Relaxed point defects in Bi4B6O15 (C2/c)

Each is one defect in a periodic cell, named by the atoms that it adds and removes. Nearby atoms may have rearranged, and its site needn't be the most stable one. Unless it was free, the lattice is the bulk crystal's, which may come from another functional.

O in place of one Bi atom (B36Bi23O91, charge -2, atomic moments summing to 0.8 μB), loosely relaxed in r2SCAN:
150
Lattice="5.914 -6.7972 -0.0227 5.914 6.7972 -0.0227 -2.6625 0 19.2489" pbc="T T T"
O 4.348 -2.69 0.489
B 3.825 -1.329 0.478
O 10.149 -0.437 0.52
B 9.71 0.953 0.506
O 4.297 1.828 0.513
B 3.807 3.198 0.493
O 8.27 -3.497 0.88
O 2.376 -1.259 0.871
O 8.242 1.059 0.898
O 4.691 -4.967 1.211
O 4.718 -0.448 1.189
O 4.708 4.079 1.187
B 10.369 -1.346 1.648
B 4.519 -3.571 1.66
B 4.496 0.938 1.67
Bi 7.138 -1.385 1.806
Bi 7.234 3.093 1.861
Bi 1.256 0.814 1.995
O 5.732 -3.091 2.385
O 5.721 1.41 2.372
O 5.623 5.95 2.41
O 3.419 -3.46 2.621
O 9.263 -1.371 2.623
O 3.413 0.987 2.643
O 1.565 -0.677 3.747
B 6.224 1.031 3.717
Bi 3.699 3.309 3.708
O 6.139 -5.004 3.762
B 6.157 -3.597 3.754
Bi 3.681 -1.336 3.786
O 6.353 -0.399 3.777
O 6.175 4.078 3.81
B 6.157 5.521 3.756
Bi 9.855 0.896 3.887
O 7.475 1.778 3.882
O 7.448 -2.885 3.974
O 5.258 -2.977 4.789
O 5.285 1.581 4.78
O 5.262 6.062 4.806
O 3.064 -2.645 5.607
O 9.005 -0.521 5.628
O 3.085 1.534 5.57
Bi 6.894 3.164 5.743
O 4.148 4.065 5.74
O 4.005 -4.843 5.799
B 4.323 -3.451 5.85
Bi 6.852 -1.417 5.756
O 4.467 -0.454 5.777
B 4.527 0.952 5.847
B 4.341 5.504 5.83
O 2.124 0.751 6.071
O 1.108 -1.516 6.986
O 7.158 0.994 6.998
O 7.178 -3.391 7.059
O 4.793 -3.061 7.176
O 4.829 1.434 7.179
O 4.722 5.809 7.227
Bi 3.17 -1.25 7.627
Bi 9.303 0.85 7.687
B 6.003 -3.56 7.904
B 6.036 0.931 7.931
Bi 3.298 3.264 7.919
B 5.966 5.397 7.911
O 5.786 -4.94 8.356
O 5.808 -0.444 8.383
O 5.707 4.073 8.541
O 2.19 -3.512 8.711
O 8.15 -1.298 8.719
O 2.237 1.066 8.71
O 0.287 -0.414 9.026
B 0.761 0.962 9.02
O 6.132 -2.681 9.115
B 6.656 -1.33 9.103
O 6.178 1.814 9.106
B 6.666 3.186 9.128
B 2.543 -3.174 10.125
O 2.991 -1.798 10.144
B 8.437 -0.909 10.149
O 8.924 0.45 10.145
B 2.499 1.346 10.159
O 2.956 2.739 10.196
O 6.957 -0.988 10.575
O 1.024 1.242 10.566
O 6.984 3.493 10.605
O 3.46 -4.059 10.826
O 3.412 0.478 10.854
O 3.417 5.006 10.888
B 3.215 -5.452 11.296
B 3.186 -0.922 11.288
B 3.183 3.621 11.347
Bi 5.838 -3.136 11.39
Bi -0.02 -0.843 11.362
Bi 5.897 1.396 11.408
O 4.435 -5.938 12.024
O 4.408 -1.412 12.023
O 4.406 3.114 12.036
O 2.066 -0.955 12.247
O 8.016 1.328 12.236
O 2.068 3.585 12.294
B 4.85 -5.553 13.39
Bi 2.328 -3.185 13.423
B 4.841 -1.018 13.388
Bi 8.236 -0.93 13.413
Bi 2.332 1.353 13.439
B 4.849 3.517 13.387
O 4.954 4.944 13.443
O 4.931 -4.122 13.458
O 4.934 0.41 13.455
O 6.113 -1.725 13.639
O 6.122 2.799 13.631
O 0.213 0.546 13.667
O 3.907 -6.128 14.409
O 3.902 -1.589 14.407
O 3.911 2.951 14.418
O 1.7 -1.731 15.204
O 7.61 0.539 15.18
O 1.698 2.8 15.202
B 2.973 -5.55 15.434
O 2.877 -4.122 15.362
Bi 5.486 -3.186 15.391
B 2.974 -1.018 15.435
Bi -0.421 -0.913 15.403
O 2.872 0.411 15.377
Bi 5.486 1.354 15.387
B 2.971 3.514 15.445
O 2.861 4.944 15.382
O 5.755 -0.946 16.572
O -0.172 1.317 16.58
O 5.747 3.568 16.56
O 3.404 -5.937 16.795
O 3.419 -1.41 16.791
O 3.407 3.122 16.799
Bi 1.958 -3.117 17.41
Bi 7.868 -0.839 17.417
Bi 1.933 1.408 17.43
B 4.631 -5.462 17.529
B 4.635 -0.922 17.522
B 4.63 3.611 17.518
O 4.397 -4.068 17.982
O 4.398 0.464 17.991
O 4.407 5.002 17.963
O 0.89 -1.008 18.25
O 6.773 1.252 18.27
O 0.865 3.508 18.267
B 5.294 -3.188 18.684
O 4.826 -1.818 18.654
B -0.611 -0.908 18.695
O -1.081 0.449 18.674
B 5.291 1.359 18.683
O 4.825 2.725 18.658

B in place of one O atom (B37Bi24O89, charge +1), loosely relaxed in r2SCAN:
150
Lattice="5.914 -6.7972 -0.0227 5.914 6.7972 -0.0227 -2.6625 0 19.2489" pbc="T T T"
B 3.883 -1.336 0.53
O 10.258 -0.484 0.54
B 9.743 0.878 0.544
O 4.358 1.812 0.526
B 3.887 3.182 0.535
O 4.304 -2.732 0.581
O 8.336 -3.517 0.92
O 2.417 -1.192 0.905
O 8.269 0.931 0.984
O 4.728 -5.017 1.24
O 4.792 -0.463 1.209
O 4.794 4.047 1.234
B 4.52 -3.633 1.724
B 4.539 0.919 1.676
B 4.553 5.428 1.709
Bi 7.227 -1.403 1.834
Bi 1.328 0.832 1.815
Bi 7.178 3.121 1.878
O 5.752 -3.137 2.4
O 5.743 1.417 2.412
O 5.773 5.925 2.404
O 9.358 -1.337 2.639
O 3.416 0.952 2.617
O 3.423 -3.59 2.685
O 6.321 -4.948 3.803
B 6.197 -3.518 3.75
Bi 3.678 -1.361 3.824
O 6.291 -0.406 3.823
Bi 9.577 0.921 3.791
B 6.18 1.022 3.771
Bi 3.665 3.188 3.833
B 6.187 5.555 3.77
O 6.269 4.124 3.85
O 7.463 -2.784 3.985
O 1.554 -0.53 4.005
O 7.453 1.745 3.994
O 5.263 -2.951 4.783
O 5.251 1.585 4.793
O 5.251 6.131 4.781
O 3.047 -2.792 5.572
O 8.953 -0.513 5.56
O 3.041 1.736 5.593
O 4.224 -4.936 5.744
B 4.322 -3.506 5.805
Bi 6.843 -1.349 5.755
O 4.222 -0.408 5.756
Bi 0.925 0.915 5.767
B 4.319 1.024 5.816
Bi 6.828 3.187 5.773
O 4.202 4.135 5.755
B 4.312 5.563 5.806
O 7.083 -3.561 6.922
O 1.178 -1.305 6.927
O 7.088 0.974 6.931
O 4.75 -3.104 7.163
O 4.754 1.423 7.171
O 4.759 5.968 7.154
Bi 9.213 0.874 7.734
Bi 3.299 -1.376 7.766
Bi 3.278 3.104 7.78
B 5.976 5.471 7.846
B 5.969 -3.593 7.87
B 5.976 0.95 7.886
O 5.73 4.101 8.345
O 5.735 -4.966 8.353
O 5.739 -0.431 8.357
O 8.114 -1.212 8.617
O 2.188 -3.479 8.653
O 2.199 1.053 8.657
O 6.175 -2.682 9.01
B 6.65 -1.305 9.025
O 0.273 -0.428 9.013
O 6.17 1.85 9.026
B 6.633 3.216 9.027
B 0.73 0.962 9.066
B 2.492 -3.157 10.105
O 2.978 -1.798 10.135
B 8.419 -0.911 10.076
O 8.932 0.444 10.104
B 2.463 1.354 10.157
O 2.934 2.723 10.162
O 6.941 -1.001 10.502
O 0.994 1.253 10.526
O 6.905 3.589 10.498
O 3.361 -4.063 10.799
O 3.363 0.469 10.832
O 3.397 4.991 10.782
Bi -0.095 -1.08 11.197
B 9.033 1.359 11.223
Bi 5.885 -3.08 11.304
B 3.136 -0.897 11.291
B 3.146 3.609 11.296
Bi 5.764 1.372 11.384
O 4.363 -1.384 12.007
O 4.392 3.155 11.981
O 4.381 -5.919 12.067
O 1.953 -1.002 12.205
O 7.94 1.288 12.175
O 2.039 3.652 12.249
B 4.556 -5.278 13.269
O 4.816 -3.949 13.321
B 4.855 -0.961 13.324
B 4.802 3.557 13.325
O 4.937 5.012 13.327
Bi 2.311 -3.104 13.431
Bi 8.235 -0.946 13.384
O 5.049 0.44 13.363
O 6.138 -1.697 13.58
O 6.101 2.876 13.605
Bi 1.798 1.276 13.693
O 3.939 -1.498 14.39
O 3.913 3.013 14.395
O 4.222 -5.94 14.491
O 7.705 0.62 15.089
O 1.763 -1.75 15.174
B -0.267 0.757 15.177
Bi 5.501 1.418 15.291
O 1.727 2.842 15.335
O 2.928 -4.056 15.407
Bi 5.467 -2.97 15.385
O 2.886 0.422 15.445
B 3.012 3.533 15.441
O 2.81 4.961 15.403
B 2.949 -5.453 15.522
Bi -0.424 -1.497 15.475
B 2.999 -1.005 15.459
O -0.225 1.484 16.427
O 5.819 -0.973 16.621
O 3.398 -5.902 16.828
O 3.491 -1.457 16.777
O 3.533 3.086 16.802
O 5.949 3.23 16.881
Bi 2.114 1.437 17.438
B 4.638 -5.443 17.498
Bi 7.896 -0.91 17.475
Bi 2.096 -3.216 17.59
B 4.656 -0.951 17.55
B 4.732 3.485 17.647
O 4.48 -4.094 18.033
O 4.389 0.418 18.025
O 4.531 4.91 18.006
O 0.979 -1.079 18.284
O 0.934 3.537 18.313
O 6.761 1.182 18.36
O -0.942 0.425 18.567
B 5.374 -3.196 18.724
O 4.846 -1.843 18.694
B -0.494 -0.951 18.67
B 5.294 1.271 18.778
O 4.721 2.607 18.805

B in place of one O atom (B37Bi24O89, charge +3), loosely relaxed in r2SCAN:
150
Lattice="5.914 -6.7972 -0.0227 5.914 6.7972 -0.0227 -2.6625 0 19.2489" pbc="T T T"
O 4.315 -2.713 0.525
B 3.845 -1.333 0.495
O 10.23 -0.429 0.493
B 9.743 0.939 0.501
O 4.378 1.858 0.525
B 3.862 3.225 0.517
O 2.381 -1.198 0.847
O 8.296 -3.534 0.866
O 8.277 1.038 0.907
O 4.747 -0.438 1.147
O 4.735 -4.978 1.194
O 4.739 4.096 1.225
B 4.51 -3.609 1.689
B 10.429 -1.319 1.658
B 4.525 0.929 1.671
Bi 7.191 -1.4 1.836
Bi 1.294 0.853 1.849
Bi 7.172 3.127 1.851
O 5.727 -3.113 2.395
O 5.739 1.398 2.398
O 5.735 5.957 2.391
O 3.4 -3.551 2.634
O 9.318 -1.271 2.611
O 3.409 0.975 2.605
B 6.188 -3.506 3.743
B 6.181 5.567 3.743
O 6.317 -4.937 3.785
Bi 3.677 -1.375 3.831
O 6.286 -0.409 3.818
Bi 9.575 0.909 3.81
B 6.178 1.019 3.758
Bi 3.673 3.187 3.826
O 6.287 4.135 3.816
O 7.459 -2.774 3.958
O 1.549 -0.508 3.964
O 7.452 1.753 3.966
O 5.266 -2.958 4.791
O 5.256 1.589 4.786
O 5.26 6.132 4.779
O 3.06 -2.784 5.595
O 8.963 -0.511 5.561
O 3.055 1.754 5.596
Bi 6.847 3.177 5.749
O 4.232 -4.938 5.777
B 4.335 -3.509 5.83
Bi 6.847 -1.35 5.754
O 4.229 -0.403 5.751
Bi 0.927 0.918 5.765
B 4.33 1.026 5.814
O 4.231 4.141 5.752
B 4.326 5.571 5.809
O 7.092 -3.555 6.944
O 1.179 -1.29 6.943
O 7.097 0.968 6.953
O 4.771 -3.106 7.193
O 4.765 1.404 7.179
O 4.769 5.977 7.163
Bi 3.321 -1.358 7.74
Bi 3.32 3.124 7.74
Bi 9.219 0.878 7.755
B 5.988 -3.606 7.89
B 0.065 -1.328 7.873
B 5.985 0.929 7.9
O 5.721 4.097 8.343
O 5.757 -4.978 8.377
O 5.762 -0.449 8.403
O 2.216 1.024 8.643
O 2.161 -3.497 8.657
O 8.138 -1.201 8.673
B 6.621 3.211 9.021
O 6.211 -2.71 9.076
B 6.681 -1.309 9.081
O 0.277 -0.44 9.06
B 0.762 0.957 9.078
O 6.159 1.842 9.051
B 2.489 -3.15 10.079
O 2.976 -1.805 10.094
B 8.454 -0.911 10.127
B 2.544 1.344 10.095
O 3.076 2.684 10.124
O 8.987 0.432 10.192
O 1.069 1.3 10.527
O 6.875 3.616 10.504
O 6.975 -1.02 10.562
O 3.324 -4.036 10.804
O 3.432 0.424 10.772
O 3.44 4.963 10.812
Bi -0.097 -1.18 11.154
B 3.195 -0.953 11.241
Bi 5.956 -3.281 11.259
Bi 5.763 1.269 11.333
B 9.038 1.4 11.273
B 3.214 3.563 11.278
O 4.389 -1.444 11.979
O 4.447 3.137 12.015
O 4.445 -5.644 12.098
O 1.996 -0.993 12.17
O 7.924 1.325 12.21
O 2.075 3.525 12.19
B 4.866 -1.086 13.306
B 4.573 -5.486 13.434
Bi 2.156 -3.215 13.416
Bi 8.131 -1.027 13.421
O 5.111 0.324 13.411
Bi 2.31 1.052 13.369
B 4.771 3.505 13.403
O 4.882 4.946 13.478
O 6.054 -1.887 13.633
O 6.05 2.828 13.729
O 5.525 -4.609 13.928
O 3.84 -6.2 14.345
O 3.858 -1.588 14.363
O 3.79 2.898 14.392
B 0.6 1.651 14.987
O 1.682 -1.701 15.196
O 7.604 0.511 15.249
O 2.911 -4.144 15.3
O 1.525 2.761 15.333
B 2.95 -5.575 15.432
O 3.038 0.402 15.417
Bi 5.442 1.315 15.355
B 2.893 3.428 15.437
O 2.747 4.851 15.382
Bi -0.446 -1.154 15.508
B 2.961 -1.012 15.457
Bi 5.244 -2.845 15.566
O 0.004 1.224 16.268
O 5.731 -0.911 16.626
O 5.732 3.57 16.583
O 3.496 -5.95 16.751
O 3.434 -1.485 16.79
O 3.392 3.066 16.802
B 4.657 -5.454 17.448
Bi 7.889 -0.866 17.422
Bi 1.904 -3.198 17.537
B 4.597 3.588 17.54
B 4.602 -0.923 17.591
Bi 2.103 1.34 17.585
O 4.541 -4.075 17.849
O 4.397 5.006 17.958
O 4.352 0.448 18.055
O 0.925 -1.112 18.22
O 6.761 1.262 18.264
O 0.931 3.556 18.292
O -0.871 0.487 18.524
B -0.553 -0.923 18.646
B 5.376 -3.193 18.679
O 4.821 -1.847 18.675
B 5.299 1.356 18.724
O 4.798 2.714 18.673

B in place of one O atom (B37Bi24O89, charge -1), loosely relaxed in r2SCAN:
150
Lattice="5.914 -6.7972 -0.0227 5.914 6.7972 -0.0227 -2.6625 0 19.2489" pbc="T T T"
O 4.321 -2.714 0.547
B 3.869 -1.329 0.531
O 10.24 -0.453 0.539
B 9.764 0.914 0.522
O 4.339 1.819 0.529
B 3.865 3.185 0.528
O 8.311 -3.51 0.952
O 2.407 -1.214 0.967
O 8.285 0.995 0.95
O 4.75 -4.996 1.234
O 4.784 -0.457 1.214
O 4.769 4.066 1.224
B 4.525 -3.609 1.691
B 4.539 0.931 1.671
B 4.534 5.453 1.694
Bi 7.208 -1.388 1.806
Bi 1.303 0.855 1.804
Bi 7.195 3.135 1.785
O 5.746 -3.114 2.4
O 5.752 1.425 2.399
O 5.758 5.939 2.404
O 3.413 -3.574 2.644
O 9.34 -1.32 2.632
O 3.424 0.959 2.626
O 6.28 -4.931 3.821
B 6.182 -3.503 3.757
Bi 3.659 -1.345 3.813
O 6.275 -0.398 3.82
Bi 9.572 0.933 3.795
B 6.185 1.033 3.761
Bi 3.662 3.192 3.812
O 6.279 4.135 3.84
B 6.186 5.563 3.766
O 7.455 -2.786 3.994
O 1.547 -0.516 4.015
O 7.458 1.742 3.996
O 5.242 -2.939 4.781
O 5.246 1.594 4.78
O 5.247 6.14 4.785
O 3.033 -2.782 5.569
O 8.945 -0.526 5.551
O 3.039 1.748 5.569
O 4.197 -4.931 5.75
O 4.21 -0.402 5.741
O 4.226 4.135 5.738
B 4.302 -3.502 5.805
Bi 6.828 -1.348 5.761
Bi 0.923 0.923 5.769
B 4.309 1.026 5.802
Bi 6.835 3.2 5.763
B 4.31 5.566 5.807
O 7.085 -3.547 6.924
O 1.152 -1.324 6.911
O 7.077 0.93 6.943
O 4.744 -3.111 7.16
O 4.75 1.414 7.158
O 4.737 5.956 7.166
Bi 3.264 -1.414 7.784
Bi 9.181 0.861 7.775
Bi 3.317 3.145 7.773
B 5.963 -3.615 7.861
B 5.957 0.917 7.889
B 5.968 5.472 7.877
O 5.751 -5.005 8.29
O 5.72 4.079 8.326
O 5.714 -0.469 8.372
O 2.18 -3.494 8.61
O 8.074 -1.273 8.634
O 2.245 1.05 8.592
O 6.139 -2.744 9.034
B 6.609 -1.366 9.048
O 0.313 -0.433 9.007
B 0.753 0.926 9.01
O 6.147 1.824 9.014
B 6.615 3.203 9.034
B 2.453 -3.198 10.105
O 2.989 -1.85 10.122
B 8.361 -0.957 10.108
O 8.731 0.447 10.091
B 2.536 1.344 10.065
O 3.109 2.684 10.121
O 1.059 1.317 10.444
O 6.886 -1.106 10.528
O 6.917 3.505 10.47
O 3.32 -4.095 10.783
O 3.385 0.408 10.757
O 3.357 5 10.82
B 8.894 1.364 11.226
B 3.211 -0.975 11.266
B 3.219 3.618 11.282
Bi 5.94 -3.179 11.35
Bi 5.749 1.422 11.366
Bi -0.039 -0.643 11.585
O 4.132 -5.931 11.997
O 4.442 -1.423 11.979
O 4.441 3.211 12.042
O 7.795 1.346 12.181
O 2.087 3.476 12.196
O 2.124 -1.019 12.257
B 4.558 -5.722 13.316
Bi 2.503 1.249 13.316
B 4.93 -1.116 13.352
O 5.367 0.253 13.448
B 4.828 3.624 13.423
O 4.945 5.043 13.442
Bi 2.223 -3.12 13.481
O 6.088 -2.029 13.55
Bi 8.05 -0.869 13.481
O 5.416 -4.601 13.59
B 0.315 0.849 13.6
O 6.09 2.888 13.706
O 3.739 -6.152 14.397
O 3.964 -1.579 14.384
O 3.891 3.08 14.445
O 1.779 -1.725 15.23
Bi -0.259 -0.67 15.337
O 7.557 0.586 15.311
O 2.924 -4.101 15.377
O 3.025 0.409 15.409
Bi 5.441 1.408 15.391
O 1.728 2.77 15.377
O 2.702 4.972 15.407
B 2.925 -5.519 15.5
Bi 5.561 -3.238 15.484
B 3.081 -1.021 15.451
B 2.962 3.564 15.484
O 5.817 -1.037 16.62
O -0.163 1.378 16.658
O 5.826 3.455 16.682
O 3.423 -5.9 16.834
O 3.497 -1.447 16.801
O 3.468 3.177 16.837
Bi 7.925 -0.859 17.416
Bi 2.042 1.462 17.358
Bi 1.978 -3.122 17.457
B 4.686 -0.956 17.549
B 4.639 -5.439 17.578
B 4.692 3.595 17.579
O 4.462 0.433 17.998
O 4.413 -4.075 18.082
O 4.462 4.949 18.08
O 0.907 -1.03 18.321
O 6.801 1.24 18.326
O 0.883 3.519 18.327
B 5.331 -3.194 18.746
O 4.843 -1.828 18.723
B -0.563 -0.939 18.727
O -1.072 0.426 18.711
B 5.333 1.315 18.724
O 4.803 2.665 18.734

Bi in place of one O atom (B36Bi25O89, charge +3), relaxed in r2SCAN:
150
Lattice="5.914 -6.7972 -0.0227 5.914 6.7972 -0.0227 -2.6625 0 19.2489" pbc="T T T"
O 4.292 -2.697 0.544
B 3.792 -1.324 0.539
O 10.209 -0.436 0.528
B 9.725 0.936 0.521
O 4.257 1.845 0.583
B 3.79 3.23 0.572
O 8.271 1.006 0.93
O 8.25 -3.486 0.965
O 2.335 -1.259 0.983
O 4.723 -4.974 1.203
O 4.703 -0.439 1.204
O 4.713 4.092 1.238
B 4.498 -3.598 1.702
B 10.409 -1.325 1.69
B 4.488 0.928 1.723
Bi 7.18 3.145 1.846
Bi 7.168 -1.373 1.85
Bi 1.246 0.893 1.881
O 5.716 -3.106 2.4
O 5.719 1.416 2.396
O 5.713 5.971 2.411
O 3.393 -3.562 2.65
O 9.302 -1.275 2.64
O 3.393 0.966 2.679
O 6.257 -4.912 3.833
B 6.16 -3.482 3.761
Bi 3.648 -1.321 3.813
O 6.263 -0.384 3.83
Bi 9.575 0.936 3.786
B 6.16 1.044 3.757
Bi 3.649 3.208 3.807
O 6.28 4.155 3.819
B 6.169 5.585 3.766
O 7.441 -2.764 3.969
O 1.527 -0.488 4.002
O 7.439 1.768 3.964
O 5.241 -2.908 4.788
O 5.237 1.621 4.779
O 5.249 6.15 4.798
O 3.044 -2.751 5.603
O 8.97 -0.492 5.593
O 3.039 1.798 5.608
O 4.216 -4.901 5.74
O 4.197 -0.365 5.744
Bi 6.834 3.2 5.733
O 4.227 4.152 5.74
B 4.32 -3.472 5.809
Bi 6.837 -1.33 5.751
Bi 0.921 0.939 5.78
B 4.313 1.064 5.807
B 4.333 5.58 5.822
O 7.072 -3.542 6.939
O 1.177 -1.293 6.937
O 7.067 0.952 6.88
O 4.757 -3.089 7.178
O 4.76 1.447 7.168
O 4.772 5.946 7.195
Bi 9.219 0.905 7.645
Bi 3.325 -1.366 7.707
Bi 3.3 3.17 7.687
B 5.975 0.924 7.833
B 5.967 -3.59 7.885
B 0.093 -1.327 7.89
O 5.717 -0.445 8.342
O 5.728 -4.968 8.364
O 5.796 4.101 8.405
O 2.25 -3.557 8.624
O 8.066 -1.211 8.574
O 2.206 1.096 8.557
B 6.63 -1.316 9.013
O 6.234 1.811 8.999
B 6.719 3.19 9.006
O 6.171 -2.697 9.066
O 0.326 -0.418 9.063
B 0.754 0.994 9.058
B 8.434 -0.878 9.98
O 8.938 0.46 10.027
B 2.569 1.349 9.973
B 2.608 -3.255 10.064
O 3.094 -1.925 10.085
O 3.239 2.65 10.111
O 6.956 -0.94 10.491
O 1.124 1.365 10.478
O 7.016 3.489 10.495
O 3.419 0.322 10.593
O 3.444 5.026 10.63
O 3.488 -4.131 10.787
Bi -0.044 -1.25 11.144
B 3.201 -1.029 11.198
Bi 6.041 1.201 11.156
B 9.121 1.292 11.184
B 3.296 3.703 11.155
Bi 5.891 -3.259 11.317
O 4.376 -6.021 12.035
O 4.418 -1.431 12.012
O 4.599 3.435 11.966
O 2.03 -1.018 12.11
O 7.979 1.254 12.118
O 2.183 3.566 12.091
Bi 3.17 1.509 12.696
B 4.392 -5.465 13.301
B 4.886 -1.11 13.384
B 4.916 3.657 13.437
O 5.084 -4.31 13.491
Bi 2.207 -3.104 13.513
Bi 8.162 -0.972 13.486
O 5.141 0.304 13.496
O 5.031 5.061 13.616
O 6.106 -1.895 13.655
O 6.1 2.863 13.757
O 3.841 2.979 14.349
O 3.822 -6.121 14.375
O 3.902 -1.612 14.424
Bi 1.033 0.857 14.357
O 1.663 -1.681 15.165
O 7.576 0.529 15.199
O 1.595 2.789 15.343
O 2.862 -4.122 15.413
O 2.906 0.392 15.42
Bi 5.489 1.328 15.427
O 2.83 4.888 15.428
B 2.92 -5.548 15.487
Bi 5.377 -3.083 15.527
B 2.961 -1.042 15.481
B 2.913 3.442 15.472
Bi -0.628 -1.193 15.77
O 5.723 -1.007 16.616
O 5.74 3.55 16.662
O 3.396 -5.975 16.81
O 3.395 -1.487 16.818
O -0.174 1.304 16.771
O 3.415 3.043 16.805
Bi 7.833 -0.889 17.53
B 4.587 -5.487 17.614
Bi 2.01 -3.236 17.585
B 4.593 -0.96 17.58
Bi 1.927 1.38 17.644
B 4.581 3.529 17.599
O 4.381 0.412 18.033
O 4.333 -4.099 18.097
O 4.341 4.924 18.078
O 0.798 -1.01 18.327
O 6.761 1.23 18.28
O 0.828 3.514 18.341
O 4.775 -1.845 18.715
B 5.274 1.297 18.735
O 4.769 2.648 18.714
B 5.261 -3.2 18.768
B -0.67 -0.952 18.804
O -1.213 0.387 18.765

Bi in place of one O atom (B36Bi25O89, charge -1), loosely relaxed in r2SCAN:
150
Lattice="5.914 -6.7972 -0.0227 5.914 6.7972 -0.0227 -2.6625 0 19.2489" pbc="T T T"
B 9.823 0.929 0.54
O 4.32 -2.691 0.607
B 3.874 -1.313 0.593
O 10.27 -0.446 0.56
O 4.347 1.826 0.572
B 3.879 3.197 0.578
O 8.319 -3.504 0.982
O 2.405 -1.206 1.047
O 8.348 1.03 0.969
O 4.804 -4.978 1.253
O 4.796 -0.446 1.274
O 4.788 4.073 1.269
B 4.551 -3.593 1.723
B 4.559 0.942 1.716
B 4.551 5.463 1.72
Bi 7.228 -1.383 1.835
Bi 7.241 3.14 1.826
Bi 1.307 0.887 1.87
O 5.77 -3.097 2.426
O 5.779 1.437 2.419
O 5.766 5.963 2.43
O 9.35 -1.309 2.648
O 3.445 -3.59 2.686
O 3.45 0.977 2.674
B 6.194 -3.48 3.787
Bi 3.674 -1.313 3.809
O 6.303 -0.381 3.847
Bi 9.588 0.947 3.776
B 6.205 1.049 3.782
Bi 3.679 3.206 3.816
B 6.2 5.584 3.788
O 6.281 -4.908 3.86
O 6.312 4.156 3.855
O 7.472 -2.773 4.01
O 1.557 -0.49 4.03
O 7.478 1.762 4.002
O 5.25 -2.904 4.795
O 5.263 1.616 4.796
O 5.258 6.156 4.801
O 3.031 -2.758 5.556
O 8.954 -0.507 5.553
O 3.048 1.765 5.569
O 4.199 -4.907 5.715
O 4.222 -0.384 5.733
O 4.236 4.152 5.736
B 4.298 -3.48 5.791
Bi 6.839 -1.321 5.789
Bi 0.932 0.953 5.803
B 4.32 1.045 5.81
Bi 6.835 3.229 5.779
B 4.316 5.581 5.808
O 7.037 -3.581 6.917
O 1.123 -1.342 6.913
O 7.049 0.894 6.934
O 4.704 -3.124 7.166
O 4.737 1.408 7.177
O 4.722 5.957 7.182
Bi 9.193 0.897 7.701
Bi 3.274 -1.389 7.76
Bi 3.273 3.171 7.753
B 5.921 -3.64 7.864
B 5.939 0.882 7.88
B 5.947 5.447 7.87
O 5.706 -5.048 8.272
O 5.682 4.06 8.333
O 5.681 -0.504 8.367
O 2.132 -3.492 8.514
O 2.201 1.033 8.52
O 8.023 -1.388 8.551
O 6.088 -2.799 9.043
B 6.57 -1.433 9.044
O 0.305 -0.471 9.025
B 0.734 0.909 8.991
O 6.167 1.796 9.016
B 6.615 3.198 8.999
O 8.773 0.342 9.933
B 2.501 -3.26 10.003
B 8.345 -1.032 9.999
B 2.534 1.305 9.987
O 3.104 -1.947 10.055
O 3.158 2.626 10.058
O 1.065 1.29 10.396
O 6.956 3.505 10.43
O 3.351 -4.242 10.538
O 6.909 -1.118 10.479
O 3.391 0.345 10.617
O 3.379 4.956 10.7
B 8.895 1.261 11.038
B 3.235 -1.023 11.182
B 3.232 3.609 11.203
Bi 5.784 1.39 11.271
Bi 5.878 -3.358 11.413
Bi -0.077 -0.857 11.45
O 4.047 -6.038 11.946
O 4.47 -1.356 11.968
O 7.778 1.275 11.995
O 4.489 3.274 11.976
O 2.102 -1.061 12.082
O 2.132 3.412 12.101
B 3.899 -5.295 13.135
O 3.979 -3.95 13.128
Bi 3.059 1.304 13.168
B 4.925 -1.238 13.371
B 4.877 3.526 13.411
O 6.019 -2.251 13.529
Bi 7.855 -0.838 13.524
O 5.253 4.895 13.537
Bi 2.063 -2.927 13.59
O 5.614 0.019 13.614
Bi 0.433 1.077 13.703
O 5.96 2.593 13.674
O 3.593 -6.005 14.3
O 3.854 -1.557 14.36
O 3.767 3.076 14.369
Bi 5.464 -3.469 15.358
O 1.753 -1.543 15.445
O 3.195 0.515 15.387
O 7.564 0.509 15.427
O 2.92 5.057 15.411
B 2.873 -5.494 15.548
O 2.688 -4.086 15.51
B 3.109 -0.91 15.507
Bi 5.503 1.334 15.525
B 2.983 3.633 15.55
Bi -0.429 -0.932 15.587
O 1.701 2.999 15.671
O 5.847 -1.04 16.628
O 5.899 3.581 16.671
O 3.517 -5.939 16.797
O 3.542 -1.358 16.836
O -0.075 1.27 16.801
O 3.601 3.19 16.833
Bi 7.912 -0.877 17.431
Bi 2.056 1.536 17.423
Bi 2.064 -3.036 17.479
B 4.744 -0.94 17.572
B 4.766 3.625 17.608
B -1.237 1.336 17.659
O 4.541 0.451 18.041
O 4.452 -4.08 18.086
O 4.498 4.971 18.12
O 6.878 1.25 18.336
O 0.9 -0.967 18.409
O 0.926 3.524 18.384
O 4.874 -1.832 18.736
B 5.409 1.334 18.747
O 4.912 2.697 18.735
B 5.362 -3.193 18.763
B -0.558 -0.912 18.823
O -1.135 0.425 18.8
